Relaxed structures from a DFT study of these cases:
- a 2-atom Cu cluster on Mo(110)
- a single Cu adatom on Mo(110)
- a 3-atom Cu cluster on Mo(110)
- a 4-atom Cu cluster on Mo(110)
- a 5-atom Cu cluster on Mo(110)
- a 6-atom Cu cluster on Mo(110)

They can include metastable forms and reference structures, such as a clean host or a free molecule. Learned potentials proposed many of the starting structures, and made any amorphous part.

A clean slab (Mo96), relaxed in r2SCAN+rVV10 with the first 48 atoms held:
96
Lattice="10.8887 -7.6995 0 7.2591 10.266 0 0 0 25.2" pbc="T T F"
Mo 7.259 -5.133 2
Mo 9.981 -5.133 2
Mo 3.63 -2.567 2
Mo 6.352 -2.567 2
Mo 9.074 -2.567 2
Mo 11.796 -2.567 2
Mo 0 0 2
Mo 2.722 0 2
Mo 5.444 0 2
Mo 8.166 0 2
Mo 10.889 0 2
Mo 13.611 0 2
Mo 1.815 2.567 2
Mo 4.537 2.567 2
Mo 7.259 2.567 2
Mo 9.981 2.567 2
Mo 12.704 2.566 2
Mo 15.426 2.566 2
Mo 3.63 5.133 2
Mo 6.352 5.133 2
Mo 9.074 5.133 2
Mo 11.796 5.133 2
Mo 5.444 7.699 2
Mo 8.166 7.699 2
Mo 9.074 -6.416 4.223
Mo 5.444 -3.85 4.223
Mo 8.166 -3.85 4.223
Mo 10.889 -3.85 4.223
Mo 1.815 -1.283 4.223
Mo 4.537 -1.283 4.223
Mo 7.259 -1.283 4.223
Mo 9.981 -1.283 4.223
Mo 12.704 -1.283 4.223
Mo 0.907 1.283 4.223
Mo 3.63 1.283 4.223
Mo 6.352 1.283 4.223
Mo 9.074 1.283 4.223
Mo 11.796 1.283 4.223
Mo 14.518 1.283 4.223
Mo 2.722 3.85 4.223
Mo 5.444 3.85 4.223
Mo 8.166 3.85 4.223
Mo 10.889 3.85 4.223
Mo 13.611 3.85 4.223
Mo 4.537 6.416 4.223
Mo 7.259 6.416 4.223
Mo 9.981 6.416 4.223
Mo 6.352 8.983 4.223
Mo 7.259 -5.133 6.454
Mo 9.981 -5.133 6.454
Mo 3.63 -2.567 6.454
Mo 6.352 -2.567 6.454
Mo 9.074 -2.567 6.454
Mo 11.796 -2.567 6.454
Mo 0 0 6.454
Mo 2.722 0 6.454
Mo 5.444 0 6.454
Mo 8.166 0 6.454
Mo 10.889 0 6.454
Mo 13.611 0 6.454
Mo 1.815 2.567 6.454
Mo 4.537 2.567 6.454
Mo 7.259 2.567 6.454
Mo 9.981 2.567 6.454
Mo 12.704 2.566 6.454
Mo 15.426 2.566 6.454
Mo 3.63 5.133 6.454
Mo 6.352 5.133 6.454
Mo 9.074 5.133 6.454
Mo 11.796 5.133 6.454
Mo 5.444 7.699 6.454
Mo 8.166 7.699 6.454
Mo 9.074 -6.416 8.586
Mo 5.444 -3.85 8.586
Mo 8.166 -3.85 8.586
Mo 10.889 -3.85 8.586
Mo 1.815 -1.283 8.586
Mo 4.537 -1.283 8.586
Mo 7.259 -1.283 8.586
Mo 9.981 -1.283 8.586
Mo 12.704 -1.283 8.586
Mo 0.907 1.283 8.586
Mo 3.63 1.283 8.586
Mo 6.352 1.283 8.586
Mo 9.074 1.283 8.586
Mo 11.796 1.283 8.586
Mo 14.518 1.283 8.586
Mo 2.722 3.85 8.586
Mo 5.444 3.85 8.586
Mo 8.166 3.85 8.586
Mo 10.889 3.85 8.586
Mo 13.611 3.85 8.586
Mo 4.537 6.416 8.586
Mo 7.259 6.416 8.586
Mo 9.981 6.416 8.586
Mo 6.352 8.983 8.586

A slab (CuMo96), relaxed in r2SCAN+rVV10 with the first 48 atoms held:
97
Lattice="10.8887 -7.6995 0 7.2591 10.266 0 0 0 25.2" pbc="T T F"
Mo 7.259 -5.133 2
Mo 9.981 -5.133 2
Mo 3.63 -2.566 2
Mo 6.352 -2.566 2
Mo 9.074 -2.566 2
Mo 11.796 -2.566 2
Mo 0 0 2
Mo 2.722 0 2
Mo 5.444 0 2
Mo 8.166 0 2
Mo 10.889 0 2
Mo 13.611 0 2
Mo 1.815 2.566 2
Mo 4.537 2.566 2
Mo 7.259 2.566 2
Mo 9.981 2.566 2
Mo 12.704 2.566 2
Mo 15.426 2.566 2
Mo 3.63 5.133 2
Mo 6.352 5.133 2
Mo 9.074 5.133 2
Mo 11.796 5.133 2
Mo 5.444 7.7 2
Mo 8.166 7.7 2
Mo 9.074 -6.416 4.223
Mo 5.444 -3.85 4.223
Mo 8.166 -3.85 4.223
Mo 10.889 -3.85 4.223
Mo 1.815 -1.283 4.223
Mo 4.537 -1.283 4.223
Mo 7.259 -1.283 4.223
Mo 9.981 -1.283 4.223
Mo 12.704 -1.283 4.223
Mo 0.907 1.283 4.223
Mo 3.63 1.283 4.223
Mo 6.352 1.283 4.223
Mo 9.074 1.283 4.223
Mo 11.796 1.283 4.223
Mo 14.518 1.283 4.223
Mo 2.722 3.85 4.223
Mo 5.444 3.85 4.223
Mo 8.166 3.85 4.223
Mo 10.889 3.85 4.223
Mo 13.611 3.85 4.223
Mo 4.537 6.416 4.223
Mo 7.259 6.416 4.223
Mo 9.981 6.416 4.223
Mo 6.352 8.983 4.223
Mo 9.065 -2.579 6.431
Mo 12.712 2.579 6.431
Mo 7.259 -5.133 6.45
Mo 9.981 -5.136 6.452
Mo 12.704 -5.13 6.455
Mo 3.628 -2.566 6.455
Mo 6.348 -2.568 6.453
Mo 11.798 -2.57 6.454
Mo 14.511 -2.561 6.459
Mo 0.001 -0.001 6.455
Mo 2.722 0 6.452
Mo 5.447 0.001 6.455
Mo 8.163 0.001 6.454
Mo 10.889 0 6.458
Mo 13.615 -0.001 6.454
Mo 16.331 -0.001 6.455
Mo 4.538 2.568 6.457
Mo 7.266 2.561 6.459
Mo 9.979 2.57 6.453
Mo 15.429 2.568 6.452
Mo 6.351 5.132 6.457
Mo 9.074 5.13 6.455
Mo 11.796 5.136 6.453
Mo 8.166 7.699 6.452
Mo 9.071 -6.414 8.587
Mo 5.447 -3.851 8.587
Mo 8.165 -3.853 8.574
Mo 10.89 -3.85 8.592
Mo 13.608 -3.841 8.594
Mo 1.815 -1.283 8.585
Mo 4.535 -1.276 8.587
Mo 7.259 -1.283 8.592
Mo 9.95 -1.326 8.579
Mo 12.696 -1.278 8.631
Mo 15.416 -1.283 8.594
Mo 0.914 1.285 8.587
Mo 3.631 1.286 8.587
Mo 6.361 1.284 8.593
Mo 9.083 1.277 8.631
Mo 11.825 1.327 8.579
Mo 14.519 1.282 8.592
Mo 5.444 3.85 8.588
Mo 8.169 3.841 8.593
Mo 10.888 3.85 8.592
Mo 13.613 3.852 8.574
Mo 7.258 6.414 8.587
Mo 9.974 6.415 8.587
Mo 6.353 8.976 8.587
Cu 10.897 -0.006 10.481

A clean slab (Mo96), relaxed in RPBE with the first 48 atoms held:
96
Lattice="10.9981 -7.7769 0 7.3321 10.3691 0 0 0 25.4533" pbc="T T F"
Mo 7.332 -5.185 2.02
Mo 10.082 -5.185 2.02
Mo 3.666 -2.592 2.02
Mo 6.416 -2.592 2.02
Mo 9.165 -2.592 2.02
Mo 11.915 -2.592 2.02
Mo 0 0 2.02
Mo 2.749 0 2.02
Mo 5.499 0 2.02
Mo 8.249 0 2.02
Mo 10.998 0 2.02
Mo 13.748 0 2.02
Mo 1.833 2.592 2.02
Mo 4.583 2.592 2.02
Mo 7.332 2.592 2.02
Mo 10.082 2.592 2.02
Mo 12.831 2.592 2.02
Mo 15.581 2.592 2.02
Mo 3.666 5.185 2.02
Mo 6.416 5.185 2.02
Mo 9.165 5.185 2.02
Mo 11.915 5.185 2.02
Mo 5.499 7.777 2.02
Mo 8.249 7.777 2.02
Mo 9.165 -6.481 4.265
Mo 5.499 -3.888 4.265
Mo 8.249 -3.888 4.265
Mo 10.998 -3.888 4.265
Mo 1.833 -1.296 4.265
Mo 4.583 -1.296 4.265
Mo 7.332 -1.296 4.265
Mo 10.082 -1.296 4.265
Mo 12.831 -1.296 4.265
Mo 0.916 1.296 4.265
Mo 3.666 1.296 4.265
Mo 6.416 1.296 4.265
Mo 9.165 1.296 4.265
Mo 11.915 1.296 4.265
Mo 14.664 1.296 4.265
Mo 2.75 3.888 4.265
Mo 5.499 3.888 4.265
Mo 8.249 3.888 4.265
Mo 10.998 3.888 4.265
Mo 13.748 3.888 4.265
Mo 4.583 6.481 4.265
Mo 7.332 6.481 4.265
Mo 10.082 6.481 4.265
Mo 6.416 9.073 4.265
Mo 7.332 -5.185 6.519
Mo 10.082 -5.185 6.519
Mo 3.666 -2.592 6.519
Mo 6.416 -2.592 6.519
Mo 9.165 -2.592 6.519
Mo 11.915 -2.592 6.519
Mo 0 0 6.519
Mo 2.749 0 6.519
Mo 5.499 0 6.519
Mo 8.249 0 6.519
Mo 10.998 0 6.519
Mo 13.748 0 6.519
Mo 1.833 2.592 6.519
Mo 4.583 2.592 6.519
Mo 7.332 2.592 6.519
Mo 10.082 2.592 6.519
Mo 12.831 2.592 6.519
Mo 15.581 2.592 6.519
Mo 3.666 5.185 6.519
Mo 6.416 5.185 6.519
Mo 9.165 5.185 6.519
Mo 11.915 5.185 6.519
Mo 5.499 7.777 6.519
Mo 8.249 7.777 6.519
Mo 9.165 -6.481 8.664
Mo 5.499 -3.888 8.664
Mo 8.249 -3.888 8.664
Mo 10.998 -3.888 8.664
Mo 1.833 -1.296 8.664
Mo 4.583 -1.296 8.664
Mo 7.332 -1.296 8.664
Mo 10.082 -1.296 8.664
Mo 12.831 -1.296 8.664
Mo 0.916 1.296 8.664
Mo 3.666 1.296 8.664
Mo 6.416 1.296 8.664
Mo 9.165 1.296 8.664
Mo 11.915 1.296 8.664
Mo 14.664 1.296 8.664
Mo 2.75 3.888 8.664
Mo 5.499 3.888 8.664
Mo 8.249 3.888 8.664
Mo 10.998 3.888 8.664
Mo 13.748 3.888 8.664
Mo 4.583 6.481 8.664
Mo 7.332 6.481 8.664
Mo 10.082 6.481 8.664
Mo 6.416 9.073 8.664

A slab (CuMo96), relaxed in RPBE with the first 48 atoms held:
97
Lattice="10.9981 -7.7769 0 7.3321 10.3691 0 0 0 25.4533" pbc="T T F"
Mo 7.332 -5.185 2.02
Mo 10.081 -5.185 2.02
Mo 3.667 -2.592 2.02
Mo 6.416 -2.592 2.02
Mo 9.165 -2.592 2.02
Mo 11.915 -2.592 2.02
Mo 0 0 2.02
Mo 2.749 0 2.02
Mo 5.499 0 2.02
Mo 8.248 0 2.02
Mo 10.998 0 2.02
Mo 13.748 0 2.02
Mo 1.833 2.592 2.02
Mo 4.583 2.592 2.02
Mo 7.332 2.592 2.02
Mo 10.081 2.592 2.02
Mo 12.832 2.592 2.02
Mo 15.581 2.592 2.02
Mo 3.667 5.185 2.02
Mo 6.416 5.185 2.02
Mo 9.165 5.185 2.02
Mo 11.915 5.185 2.02
Mo 5.499 7.777 2.02
Mo 8.248 7.777 2.02
Mo 9.165 -6.481 4.265
Mo 5.499 -3.889 4.265
Mo 8.248 -3.889 4.265
Mo 10.998 -3.889 4.265
Mo 1.833 -1.296 4.265
Mo 4.583 -1.296 4.265
Mo 7.332 -1.296 4.265
Mo 10.081 -1.296 4.265
Mo 12.832 -1.296 4.265
Mo 0.916 1.296 4.265
Mo 3.667 1.296 4.265
Mo 6.416 1.296 4.265
Mo 9.165 1.296 4.265
Mo 11.915 1.296 4.265
Mo 14.664 1.296 4.265
Mo 2.749 3.889 4.265
Mo 5.499 3.889 4.265
Mo 8.248 3.889 4.265
Mo 10.998 3.889 4.265
Mo 13.748 3.889 4.265
Mo 4.583 6.48 4.265
Mo 7.332 6.48 4.265
Mo 10.081 6.48 4.265
Mo 6.416 9.073 4.265
Mo 7.332 -5.185 6.516
Mo 10.082 -5.188 6.518
Mo 12.832 -5.182 6.52
Mo 3.665 -2.591 6.52
Mo 6.412 -2.593 6.518
Mo 9.156 -2.605 6.495
Mo 11.916 -2.595 6.52
Mo 14.656 -2.586 6.525
Mo 0.001 -0.001 6.52
Mo 2.75 0.001 6.518
Mo 5.502 0.001 6.52
Mo 8.245 0.001 6.52
Mo 10.998 0 6.524
Mo 13.751 -0.001 6.52
Mo 4.584 2.594 6.522
Mo 7.341 2.586 6.525
Mo 10.08 2.595 6.519
Mo 12.84 2.605 6.495
Mo 15.584 2.593 6.518
Mo 6.414 5.183 6.522
Mo 9.165 5.181 6.52
Mo 11.914 5.188 6.518
Mo 5.496 7.775 6.52
Mo 8.248 7.776 6.518
Mo 9.163 -6.479 8.665
Mo 5.501 -3.89 8.665
Mo 8.247 -3.892 8.651
Mo 10.999 -3.889 8.669
Mo 13.745 -3.88 8.671
Mo 1.833 -1.296 8.663
Mo 4.581 -1.29 8.664
Mo 7.332 -1.296 8.669
Mo 10.053 -1.335 8.66
Mo 12.824 -1.291 8.712
Mo 15.571 -1.296 8.671
Mo 0.923 1.297 8.664
Mo 3.668 1.299 8.665
Mo 6.424 1.296 8.671
Mo 9.173 1.29 8.712
Mo 11.942 1.336 8.66
Mo 14.665 1.296 8.669
Mo 5.499 3.889 8.666
Mo 8.252 3.88 8.671
Mo 10.998 3.888 8.669
Mo 13.75 3.891 8.651
Mo 7.33 6.478 8.665
Mo 10.075 6.48 8.664
Mo 6.417 9.067 8.664
Cu 11.006 -0.005 10.637

A clean slab (Mo96), relaxed in PBEsol with the first 48 atoms held:
96
Lattice="10.8412 -7.6659 0 7.2275 10.2212 0 0 0 25.0901" pbc="T T F"
Mo 7.228 -5.111 1.991
Mo 9.938 -5.111 1.991
Mo 3.614 -2.555 1.991
Mo 6.324 -2.555 1.991
Mo 9.034 -2.555 1.991
Mo 11.745 -2.555 1.991
Mo 0 0 1.991
Mo 2.71 0 1.991
Mo 5.421 0 1.991
Mo 8.131 0 1.991
Mo 10.841 0 1.991
Mo 13.552 0 1.991
Mo 1.807 2.555 1.991
Mo 4.517 2.555 1.991
Mo 7.228 2.555 1.991
Mo 9.938 2.555 1.991
Mo 12.648 2.555 1.991
Mo 15.358 2.555 1.991
Mo 3.614 5.111 1.991
Mo 6.324 5.111 1.991
Mo 9.034 5.111 1.991
Mo 11.745 5.111 1.991
Mo 5.421 7.666 1.991
Mo 8.131 7.666 1.991
Mo 9.034 -6.388 4.204
Mo 5.421 -3.833 4.204
Mo 8.131 -3.833 4.204
Mo 10.841 -3.833 4.204
Mo 1.807 -1.278 4.204
Mo 4.517 -1.278 4.204
Mo 7.228 -1.278 4.204
Mo 9.938 -1.278 4.204
Mo 12.648 -1.278 4.204
Mo 0.903 1.278 4.204
Mo 3.614 1.278 4.204
Mo 6.324 1.278 4.204
Mo 9.034 1.278 4.204
Mo 11.745 1.278 4.204
Mo 14.455 1.278 4.204
Mo 2.71 3.833 4.204
Mo 5.421 3.833 4.204
Mo 8.131 3.833 4.204
Mo 10.841 3.833 4.204
Mo 13.552 3.833 4.204
Mo 4.517 6.388 4.204
Mo 7.228 6.388 4.204
Mo 9.938 6.388 4.204
Mo 6.324 8.944 4.204
Mo 7.228 -5.111 6.421
Mo 9.938 -5.111 6.421
Mo 3.614 -2.555 6.421
Mo 6.324 -2.555 6.421
Mo 9.034 -2.555 6.421
Mo 11.745 -2.555 6.421
Mo 0 0 6.421
Mo 2.71 0 6.421
Mo 5.421 0 6.421
Mo 8.131 0 6.421
Mo 10.841 0 6.421
Mo 13.552 0 6.421
Mo 1.807 2.555 6.421
Mo 4.517 2.555 6.421
Mo 7.228 2.555 6.421
Mo 9.938 2.555 6.421
Mo 12.648 2.555 6.421
Mo 15.358 2.555 6.421
Mo 3.614 5.111 6.421
Mo 6.324 5.111 6.421
Mo 9.034 5.111 6.421
Mo 11.745 5.111 6.421
Mo 5.421 7.666 6.421
Mo 8.131 7.666 6.421
Mo 9.034 -6.388 8.541
Mo 5.421 -3.833 8.541
Mo 8.131 -3.833 8.541
Mo 10.841 -3.833 8.541
Mo 1.807 -1.278 8.541
Mo 4.517 -1.278 8.541
Mo 7.228 -1.278 8.541
Mo 9.938 -1.278 8.541
Mo 12.648 -1.278 8.541
Mo 0.903 1.278 8.541
Mo 3.614 1.278 8.541
Mo 6.324 1.278 8.541
Mo 9.034 1.278 8.541
Mo 11.745 1.278 8.541
Mo 14.455 1.278 8.541
Mo 2.71 3.833 8.541
Mo 5.421 3.833 8.541
Mo 8.131 3.833 8.541
Mo 10.841 3.833 8.541
Mo 13.552 3.833 8.541
Mo 4.517 6.388 8.541
Mo 7.228 6.388 8.541
Mo 9.938 6.388 8.541
Mo 6.324 8.944 8.541

A slab (CuMo96), relaxed in PBEsol with the first 48 atoms held:
97
Lattice="10.8412 -7.6659 0 7.2275 10.2212 0 0 0 25.0901" pbc="T T F"
Mo 7.227 -5.111 1.991
Mo 9.938 -5.111 1.991
Mo 3.614 -2.555 1.991
Mo 6.324 -2.555 1.991
Mo 9.034 -2.555 1.991
Mo 11.745 -2.555 1.991
Mo 0 0 1.991
Mo 2.71 0 1.991
Mo 5.42 0 1.991
Mo 8.13 0 1.991
Mo 10.841 0 1.991
Mo 13.552 0 1.991
Mo 1.807 2.555 1.991
Mo 4.517 2.555 1.991
Mo 7.227 2.555 1.991
Mo 9.937 2.555 1.991
Mo 12.649 2.555 1.991
Mo 15.359 2.555 1.991
Mo 3.614 5.111 1.991
Mo 6.324 5.111 1.991
Mo 9.035 5.111 1.991
Mo 11.745 5.111 1.991
Mo 5.42 7.666 1.991
Mo 8.13 7.666 1.991
Mo 9.034 -6.388 4.205
Mo 5.42 -3.833 4.205
Mo 8.13 -3.833 4.205
Mo 10.841 -3.833 4.205
Mo 1.807 -1.277 4.205
Mo 4.517 -1.277 4.205
Mo 7.227 -1.278 4.205
Mo 9.938 -1.278 4.205
Mo 12.649 -1.277 4.205
Mo 0.903 1.277 4.205
Mo 3.614 1.277 4.205
Mo 6.324 1.277 4.205
Mo 9.034 1.277 4.205
Mo 11.745 1.277 4.205
Mo 14.455 1.277 4.205
Mo 2.71 3.833 4.205
Mo 5.42 3.833 4.205
Mo 8.13 3.833 4.205
Mo 10.841 3.833 4.205
Mo 13.552 3.833 4.205
Mo 4.517 6.388 4.205
Mo 7.227 6.388 4.205
Mo 9.938 6.388 4.205
Mo 6.324 8.944 4.205
Mo 7.228 -5.111 6.418
Mo 9.938 -5.114 6.42
Mo 12.648 -5.108 6.423
Mo 3.612 -2.554 6.423
Mo 6.321 -2.556 6.42
Mo 9.025 -2.568 6.399
Mo 11.747 -2.559 6.421
Mo 14.448 -2.55 6.427
Mo 0.001 -0.001 6.423
Mo 2.71 0 6.42
Mo 5.423 0.001 6.423
Mo 8.127 0.001 6.421
Mo 10.841 0 6.426
Mo 13.556 -0.001 6.421
Mo 16.259 -0.001 6.423
Mo 4.518 2.557 6.424
Mo 7.235 2.55 6.427
Mo 9.935 2.559 6.421
Mo 12.657 2.568 6.399
Mo 15.362 2.556 6.42
Mo 6.323 5.109 6.424
Mo 9.034 5.108 6.423
Mo 11.745 5.114 6.42
Mo 8.131 7.666 6.42
Mo 9.032 -6.386 8.543
Mo 5.423 -3.835 8.542
Mo 8.129 -3.836 8.529
Mo 10.842 -3.833 8.547
Mo 13.549 -3.824 8.549
Mo 1.807 -1.278 8.54
Mo 4.516 -1.271 8.542
Mo 7.228 -1.277 8.547
Mo 9.907 -1.32 8.535
Mo 15.349 -1.278 8.549
Mo 0.91 1.279 8.542
Mo 3.616 1.28 8.542
Mo 6.333 1.278 8.548
Mo 11.774 1.321 8.535
Mo 14.456 1.277 8.547
Mo 5.42 3.833 8.543
Mo 8.133 3.824 8.548
Mo 10.84 3.833 8.547
Mo 13.554 3.836 8.529
Mo 7.226 6.386 8.542
Mo 9.931 6.387 8.542
Mo 6.325 8.937 8.542
Mo 12.641 -1.273 8.586
Mo 9.043 1.271 8.586
Cu 10.85 -0.006 10.428

A slab (Cu2Mo96), relaxed in r2SCAN+rVV10 with the first 48 atoms held:
98
Lattice="10.8887 -7.6995 0 7.2591 10.266 0 0 0 25.2" pbc="T T F"
Mo 7.259 -5.133 2
Mo 9.981 -5.133 2
Mo 3.63 -2.566 2
Mo 6.352 -2.566 2
Mo 9.074 -2.566 2
Mo 11.796 -2.566 2
Mo 0 0 2
Mo 2.722 0 2
Mo 5.444 0 2
Mo 8.166 0 2
Mo 10.889 0 2
Mo 13.611 0 2
Mo 1.815 2.566 2
Mo 4.537 2.566 2
Mo 7.259 2.566 2
Mo 9.981 2.566 2
Mo 12.704 2.566 2
Mo 15.426 2.566 2
Mo 3.63 5.133 2
Mo 6.352 5.133 2
Mo 9.074 5.133 2
Mo 11.796 5.133 2
Mo 5.444 7.7 2
Mo 8.166 7.7 2
Mo 9.074 -6.416 4.223
Mo 5.444 -3.85 4.223
Mo 8.166 -3.85 4.223
Mo 10.889 -3.85 4.223
Mo 1.815 -1.283 4.223
Mo 4.537 -1.283 4.223
Mo 7.259 -1.283 4.223
Mo 9.981 -1.283 4.223
Mo 12.704 -1.283 4.223
Mo 0.907 1.283 4.223
Mo 3.63 1.283 4.223
Mo 6.352 1.283 4.223
Mo 9.074 1.283 4.223
Mo 11.796 1.283 4.223
Mo 14.518 1.283 4.223
Mo 2.722 3.85 4.223
Mo 5.444 3.85 4.223
Mo 8.166 3.85 4.223
Mo 10.889 3.85 4.223
Mo 13.611 3.85 4.223
Mo 4.537 6.416 4.223
Mo 7.259 6.416 4.223
Mo 9.981 6.416 4.223
Mo 6.352 8.983 4.223
Mo 9.077 -2.569 6.449
Mo 5.449 0.012 6.439
Mo 8.178 0.01 6.434
Mo 7.259 2.568 6.45
Mo 9.981 2.565 6.45
Mo 9.063 5.123 6.434
Mo 11.791 5.121 6.439
Mo 8.163 7.702 6.449
Mo 7.255 -5.129 6.456
Mo 9.974 -5.13 6.463
Mo 6.356 -2.565 6.461
Mo 11.793 -2.569 6.453
Mo 14.516 -2.566 6.452
Mo 0.007 -0.003 6.463
Mo 2.726 -0.004 6.456
Mo 10.895 0 6.452
Mo 13.613 -0.001 6.451
Mo 1.814 2.561 6.458
Mo 4.535 2.567 6.452
Mo 12.705 2.565 6.452
Mo 15.427 2.572 6.458
Mo 6.345 5.133 6.452
Mo 5.447 7.702 6.453
Mo 10.884 7.698 6.461
Mo 9.067 -6.404 8.59
Mo 10.879 -3.85 8.589
Mo 13.604 -3.851 8.587
Mo 8.142 -3.826 8.637
Mo 9.991 -1.286 8.592
Mo 12.708 -1.291 8.586
Mo 15.421 -1.275 8.585
Mo 4.566 -1.219 8.63
Mo 7.317 -1.242 8.576
Mo 0.915 1.271 8.591
Mo 3.63 1.277 8.597
Mo 6.356 1.288 8.579
Mo 9.078 1.288 8.577
Mo 11.805 1.287 8.586
Mo 14.525 1.285 8.587
Mo 5.435 3.845 8.586
Mo 8.163 3.845 8.577
Mo 10.884 3.845 8.579
Mo 13.61 3.856 8.597
Mo 7.249 6.419 8.592
Mo 9.923 6.375 8.576
Mo 12.674 6.352 8.63
Mo 6.361 8.983 8.589
Mo 9.098 8.96 8.637
Cu 6.229 -2.474 10.494
Cu 11.006 7.61 10.493

A slab (Cu2Mo96), relaxed in RPBE with the first 48 atoms held:
98
Lattice="10.9981 -7.7769 0 7.3321 10.3691 0 0 0 25.4533" pbc="T T F"
Mo 7.332 -5.185 2.02
Mo 10.081 -5.185 2.02
Mo 3.667 -2.592 2.02
Mo 6.416 -2.592 2.02
Mo 9.165 -2.592 2.02
Mo 11.915 -2.592 2.02
Mo 0 0 2.02
Mo 2.749 0 2.02
Mo 5.499 0 2.02
Mo 8.248 0 2.02
Mo 10.998 0 2.02
Mo 13.748 0 2.02
Mo 1.833 2.592 2.02
Mo 4.583 2.592 2.02
Mo 7.332 2.592 2.02
Mo 10.081 2.592 2.02
Mo 12.832 2.592 2.02
Mo 15.581 2.592 2.02
Mo 3.667 5.185 2.02
Mo 6.416 5.185 2.02
Mo 9.165 5.185 2.02
Mo 11.915 5.185 2.02
Mo 5.499 7.777 2.02
Mo 8.248 7.777 2.02
Mo 9.165 -6.481 4.265
Mo 5.499 -3.889 4.265
Mo 8.248 -3.889 4.265
Mo 10.998 -3.889 4.265
Mo 1.833 -1.296 4.265
Mo 4.583 -1.296 4.265
Mo 7.332 -1.296 4.265
Mo 10.081 -1.296 4.265
Mo 12.832 -1.296 4.265
Mo 0.916 1.296 4.265
Mo 3.667 1.296 4.265
Mo 6.416 1.296 4.265
Mo 9.165 1.296 4.265
Mo 11.915 1.296 4.265
Mo 14.664 1.296 4.265
Mo 2.749 3.889 4.265
Mo 5.499 3.889 4.265
Mo 8.248 3.889 4.265
Mo 10.998 3.889 4.265
Mo 13.748 3.889 4.265
Mo 4.583 6.48 4.265
Mo 7.332 6.48 4.265
Mo 10.081 6.48 4.265
Mo 6.416 9.073 4.265
Mo 7.326 -5.179 6.523
Mo 10.073 -5.181 6.529
Mo 6.419 -2.591 6.528
Mo 9.168 -2.595 6.515
Mo 11.911 -2.595 6.518
Mo 14.662 -2.592 6.517
Mo 0.009 -0.003 6.529
Mo 2.756 -0.005 6.523
Mo 5.505 0.011 6.504
Mo 8.261 0.01 6.497
Mo 11.005 0 6.517
Mo 13.75 0 6.517
Mo 1.832 2.586 6.523
Mo 4.581 2.593 6.518
Mo 7.332 2.593 6.515
Mo 10.082 2.591 6.515
Mo 12.833 2.592 6.518
Mo 15.582 2.599 6.523
Mo 6.408 5.184 6.518
Mo 9.153 5.174 6.497
Mo 11.909 5.173 6.504
Mo 5.502 7.78 6.518
Mo 8.245 7.779 6.515
Mo 10.994 7.776 6.528
Mo 9.157 -6.468 8.669
Mo 8.226 -3.866 8.716
Mo 10.989 -3.889 8.667
Mo 13.741 -3.89 8.665
Mo 7.389 -1.255 8.654
Mo 10.092 -1.299 8.67
Mo 12.836 -1.304 8.663
Mo 15.576 -1.288 8.663
Mo 4.611 -1.236 8.716
Mo 0.924 1.284 8.669
Mo 3.667 1.289 8.675
Mo 6.42 1.301 8.656
Mo 9.168 1.301 8.653
Mo 11.923 1.3 8.663
Mo 14.671 1.298 8.665
Mo 5.491 3.884 8.663
Mo 8.245 3.883 8.653
Mo 10.993 3.884 8.656
Mo 13.746 3.895 8.675
Mo 10.024 6.439 8.654
Mo 12.802 6.421 8.716
Mo 7.322 6.484 8.67
Mo 6.425 9.074 8.667
Mo 9.187 9.05 8.716
Cu 11.095 7.687 10.65
Cu 6.314 -2.5 10.65

A slab (Cu2Mo96), relaxed in PBEsol with the first 48 atoms held:
98
Lattice="10.8412 -7.6659 0 7.2275 10.2212 0 0 0 25.0901" pbc="T T F"
Mo 7.227 -5.111 1.991
Mo 9.938 -5.111 1.991
Mo 3.614 -2.555 1.991
Mo 6.324 -2.555 1.991
Mo 9.034 -2.555 1.991
Mo 11.745 -2.555 1.991
Mo 0 0 1.991
Mo 2.71 0 1.991
Mo 5.42 0 1.991
Mo 8.13 0 1.991
Mo 10.841 0 1.991
Mo 13.552 0 1.991
Mo 1.807 2.555 1.991
Mo 4.517 2.555 1.991
Mo 7.227 2.555 1.991
Mo 9.937 2.555 1.991
Mo 12.649 2.555 1.991
Mo 15.359 2.555 1.991
Mo 3.614 5.111 1.991
Mo 6.324 5.111 1.991
Mo 9.035 5.111 1.991
Mo 11.745 5.111 1.991
Mo 5.42 7.666 1.991
Mo 8.13 7.666 1.991
Mo 9.034 -6.388 4.205
Mo 5.42 -3.833 4.205
Mo 8.13 -3.833 4.205
Mo 10.841 -3.833 4.205
Mo 1.807 -1.277 4.205
Mo 4.517 -1.277 4.205
Mo 7.227 -1.278 4.205
Mo 9.938 -1.278 4.205
Mo 12.649 -1.277 4.205
Mo 0.903 1.277 4.205
Mo 3.614 1.277 4.205
Mo 6.324 1.277 4.205
Mo 9.034 1.277 4.205
Mo 11.745 1.277 4.205
Mo 14.455 1.277 4.205
Mo 2.71 3.833 4.205
Mo 5.42 3.833 4.205
Mo 8.13 3.833 4.205
Mo 10.841 3.833 4.205
Mo 13.552 3.833 4.205
Mo 4.517 6.388 4.205
Mo 7.227 6.388 4.205
Mo 9.938 6.388 4.205
Mo 6.324 8.944 4.205
Mo 7.223 -5.107 6.424
Mo 9.931 -5.108 6.431
Mo 6.328 -2.554 6.429
Mo 9.038 -2.558 6.417
Mo 11.742 -2.558 6.42
Mo 14.453 -2.555 6.42
Mo 0.007 -0.003 6.431
Mo 2.714 -0.004 6.424
Mo 5.425 0.012 6.407
Mo 8.142 0.01 6.402
Mo 10.848 0 6.42
Mo 13.553 0 6.419
Mo 1.806 2.55 6.426
Mo 4.515 2.556 6.42
Mo 7.228 2.557 6.418
Mo 9.937 2.554 6.418
Mo 12.65 2.554 6.42
Mo 15.359 2.561 6.426
Mo 6.317 5.11 6.42
Mo 9.023 5.101 6.402
Mo 11.74 5.098 6.407
Mo 5.423 7.668 6.421
Mo 8.127 7.668 6.417
Mo 10.837 7.665 6.429
Mo 9.027 -6.376 8.545
Mo 10.832 -3.834 8.544
Mo 13.544 -3.834 8.542
Mo 9.948 -1.281 8.548
Mo 12.653 -1.286 8.541
Mo 15.354 -1.269 8.541
Mo 7.285 -1.236 8.531
Mo 0.911 1.266 8.546
Mo 6.328 1.282 8.534
Mo 9.038 1.283 8.532
Mo 11.754 1.282 8.541
Mo 14.462 1.279 8.542
Mo 5.411 3.829 8.541
Mo 8.127 3.828 8.532
Mo 10.837 3.828 8.534
Mo 9.88 6.347 8.531
Mo 7.218 6.391 8.548
Mo 6.334 8.944 8.545
Mo 8.107 -3.81 8.592
Mo 4.546 -1.213 8.585
Mo 3.614 1.272 8.552
Mo 13.551 3.839 8.553
Mo 12.618 6.324 8.585
Mo 9.058 8.921 8.592
Cu 6.202 -2.463 10.441
Cu 10.958 7.577 10.44
